Relaxed crystal structures

Cu2HgO4 (I41/a), no spin, relaxed in r2SCAN+U:
{"group": "I4_1/a", "origin": 2, "cell": {"a": 5.759, "c": 9.356}, "sites": [["Cu", "8c", 0, 0, 0], ["Hg", "4b", 0, 0.25, 0.625], ["O", "16f", 0.1355, 0.0226, 0.8231]]}

AgCuO3 (Cc), relaxed in r2SCAN:
{"group": "Cc", "cell": {"a": 3.577, "b": 10.045, "c": 6.577, "beta": 109.66}, "sites": [["Ag", "4a", 0.046, 0.0099, 0.092], ["Cu", "4a", 0.9493, 0.744, 0.9055], ["O", "4a", 0.0429, 0.8817, 0.3333], ["O", "4a", 0.6959, 0.8451, 0.6609], ["O", "4a", 0.3214, 0.871, -0.0122]]}

Cu9Cd3O16 (P-4), relaxed in r2SCAN+U:
{"group": "P-4", "cell": {"a": 5.542, "c": 9.469}, "sites": [["Cu", "1a", 0, 0, 0], ["Cd", "1d", 0.5, 0.5, 0.5], ["Cd", "2g", 0, 0.5, 0.754], ["Cu", "4h", -0.0014, 0.7503, 0.3751], ["Cu", "4h", 0.5045, 0.2422, 0.8762], ["O", "4h", 0.7159, 0.8569, 0.4517], ["O", "4h", 0.2108, 0.3228, 0.9576], ["O", "4h", 0.2806, 0.6421, 0.2963], ["O", "4h", 0.7874, 0.1451, 0.7974]]}
